Hexagonal BaNbB4 from first principles

This crystal was modelled from CaNbB4 (P6/mmm; itself a constructed crystal) by replacing Ca by Ba.

PBEsol: plane-wave DFT (VASP), gave the structure
PET-OMat-S: machine-learned potential, relaxed for itself
r2SCAN: meta-GGA DFT (VASP), relaxed for itself

Computing times, on virtual CPUs of a shared Intel Xeon server
Method | k-points | One run
PBEsol (VASP) | 15×15×5 | not given
r2SCAN (VASP) | 15×15×5 | not given
TM (VASP) | 15×15×5 | not given
HSE03 (VASP) | 12×12×4 | not given
RPA@r2SCAN (VASP) | n/a | not given
PET-OMat-S | n/a | under 1 s on 1 CPU
PBEsol+DMFT (w2dynamics) | 20×20×8 | 13 min on 8 CPUs
One run is the wall time to compute the 6-atom cell from scratch, at fixed geometry with those k-points, plus any analysis of its bands, orbitals and charges, which differs between methods. HSE03 (VASP) takes its exact exchange from every second k-point along each axis. The RPA's time for a cell covers about twenty starts of its program, on the primitive cell and several k-meshes, which count as one run. DMFT's k-points and times are for primitive cells, which can have fewer atoms, and one run covers its bands and all the iterations of its loop.

The density of states is a broadened average over interpolated bands, and can be 20% or more from the value at the Fermi level itself.

The crystal is hexagonal (P6/mmm). Its primitive cell in JSON:
{"lattice_angstrom": [[3.1248, 0.0, 0.0], [-1.5624, 2.7061, 0.0], [0.0, 0.0, 8.2302]], "species": ["B", "B", "B", "B", "Ba", "Nb"], "fractional": [[0.3333, 0.6667, 0.3011], [0.6667, 0.3333, 0.6989], [0.6667, 0.3333, 0.3011], [0.3333, 0.6667, 0.6989], [0.0, 0.0, 0.0], [0.0, 0.0, 0.5]]}

At 0 K, PBEsol finds no imaginary vibration at the zone centre. The RPA's numerical error is about 5 meV per atom in a crystal with a clear gap and 15 in one without, or at times three times that, so it doesn't resolve smaller differences. In RPA@r2SCAN (VASP), at the PBEsol geometry and so with some strain energy, this crystal's formation energy from the elements is −0.335 eV/atom.

Property | PBEsol | PET-OMat-S | r2SCAN
Formation energy (eV/atom) | −0.382 | −0.243 | −0.349
Volume per atom (Å³) | 11.60 | 12.11 | 11.92
Bulk modulus (GPa) | 172 | 156 | 167
Density of states at E_F (states/eV per atom) | 0.30 | n/a | 0.30
Shear modulus (GPa) | 156 | 156 | 151
Debye temperature from elasticity (K) | 707 | 711 | 698
Highest phonon at Γ (cm⁻¹) | 762 | 711 | 742

It has no band gap in PBEsol, and the states at the Fermi level are mainly Nb d and B p. It has none in HSE03 either. Dynamical mean-field theory (PBEsol+DMFT in w2dynamics; U = 3 eV and J = 0.48 eV on Nb d) describes the paramagnet at 600 K. Such results depend on U and J. The paramagnet is a Fermi liquid. It has a mass enhancement of 1.0 and no large unscreened d moment.